Relaxed crystal structures

Bi25FeO40 (P23), relaxed in r2SCAN+U:
{"group": "P23", "cell": {"a": 10.254}, "sites": [["Bi", "1a", 0, 0, 0], ["Bi", "12j", 0.0165, 0.1799, 0.3239], ["Bi", "12j", 0.1849, 0.4857, 0.6733], ["Fe", "1b", 0.5, 0.5, 0.5], ["O", "4e", 0.1854, 0.1854, 0.1854], ["O", "4e", 0.3926, 0.3926, 0.3926], ["O", "4e", 0.6925, 0.6925, 0.6925], ["O", "4e", 0.8875, 0.8875, 0.8875], ["O", "12j", 0.0113, 0.3676, 0.7428], ["O", "12j", 0.1356, 0.2493, 0.4873]]}

Sr2FeOsO6 (I4/m), relaxed in r2SCAN+U:
{"group": "I4/m", "cell": {"a": 5.513, "c": 8.016}, "sites": [["Sr", "4d", 0, 0.5, 0.25], ["Fe", "2a", 0, 0, 0], ["Os", "2b", 0, 0, 0.5], ["O", "4e", 0, 0, 0.2552], ["O", "8h", 0.2147, 0.2907, 0]]}

Y2FeRuO7 (Imma), relaxed in r2SCAN+U:
{"group": "Imma", "cell": {"a": 7.208, "b": 7.118, "c": 10.143}, "sites": [["Y", "4b", 0, 0, 0.5], ["Y", "4c", 0.25, 0.25, 0.25], ["Fe", "4a", 0, 0, 0], ["Ru", "4d", 0.25, 0.25, 0.75], ["O", "4e", 0, 0.25, 0.0899], ["O", "4e", 0, 0.25, 0.6699], ["O", "4e", 0, 0.25, 0.3764], ["O", "16j", 0.2132, 0.0481, 0.875]]}

Fe15ScO24 (R-3), relaxed in r2SCAN+U:
{"group": "R-3", "cell": {"a": 13.375, "c": 8.172}, "sites": [["Sc", "3a", 0, 0, 0], ["Fe", "9e", 0.5, 0, 0], ["Fe", "18f", 0.7712, 0.0107, 0.9762], ["Fe", "18f", 0.1069, 0.1792, 0.6419], ["O", "18f", 0.9139, 0.0733, 0.1213], ["O", "18f", 0.1708, 0.604, 0.0548], ["O", "18f", 0.5197, 0.9914, 0.7559], ["O", "18f", 0.3925, 0.3344, 0.0683]]}

Cs3Fe3Ru4O16 (P-43m), relaxed in r2SCAN+U:
{"group": "P-43m", "cell": {"a": 8.026}, "sites": [["Cs", "3c", 0, 0.5, 0.5], ["Fe", "3d", 0.5, 0, 0], ["Ru", "4e", 0.1388, 0.1388, 0.1388], ["O", "4e", 0.8833, 0.8833, 0.8833], ["O", "12i", 0.1338, 0.1338, 0.371]]}

Cs3Fe3Os4O16 (P-43m), relaxed in r2SCAN+U:
{"group": "P-43m", "cell": {"a": 8.085}, "sites": [["Cs", "3c", 0, 0.5, 0.5], ["Fe", "3d", 0.5, 0, 0], ["Os", "4e", 0.1393, 0.1393, 0.1393], ["O", "4e", 0.8839, 0.8839, 0.8839], ["O", "12i", 0.1335, 0.1335, 0.3709]]}

NaY3FeOs3O14 (R-3m), relaxed in r2SCAN+U:
{"group": "R-3m", "cell": {"a": 7.241, "c": 17.397}, "sites": [["Na", "3b", 0, 0, 0.5], ["Y", "9e", 0.5, 0, 0], ["Fe", "3a", 0, 0, 0], ["Os", "9d", 0.5, 0, 0.5], ["O", "6c", 0, 0, 0.3705], ["O", "18h", 0.1297, 0.8703, 0.1915], ["O", "18h", 0.8607, 0.1393, 0.0568]]}

Fe3CrO6 (Ia-3), relaxed in r2SCAN+U:
{"group": "Ia-3", "cell": {"a": 9.381}, "sites": [["Cr", "8b", 0.25, 0.25, 0.25], ["Fe", "24d", 0.9648, 0, 0.25], ["O", "48e", 0.3907, 0.1567, 0.3808]]}

Fe3MoO6 (Ia-3), relaxed in r2SCAN+U:
{"group": "Ia-3", "cell": {"a": 9.55}, "sites": [["Mo", "8b", 0.25, 0.25, 0.25], ["Fe", "24d", 0.9727, 0, 0.25], ["O", "48e", 0.3987, 0.1481, 0.3787]]}

Fe3MoO6 (Ia-3), relaxed in HSE06:
{"group": "Ia-3", "cell": {"a": 9.499}, "sites": [["Mo", "8b", 0.25, 0.25, 0.25], ["Fe", "24d", 0.9727, 0, 0.25], ["O", "48e", 0.398, 0.1489, 0.3781]]}

Fe3RuO6 (Ia-3), relaxed in r2SCAN+U:
{"group": "Ia-3", "cell": {"a": 9.458}, "sites": [["Ru", "8b", 0.25, 0.25, 0.25], ["Fe", "24d", 0.9691, 0, 0.25], ["O", "48e", 0.3939, 0.1519, 0.3795]]}

Fe3WO6 (Ia-3), relaxed in r2SCAN+U:
{"group": "Ia-3", "cell": {"a": 9.555}, "sites": [["W", "8b", 0.25, 0.25, 0.25], ["Fe", "24d", 0.974, 0, 0.25], ["O", "48e", 0.3985, 0.1479, 0.3774]]}

Fe3MoO6 (Ia-3), relaxed in r2SCAN+U:
{"group": "Ia-3", "cell": {"a": 9.676}, "sites": [["Mo", "8b", 0.25, 0.25, 0.25], ["Fe", "24d", 0.9647, 0, 0.25], ["O", "48e", 0.3734, 0.1768, 0.3883]]}
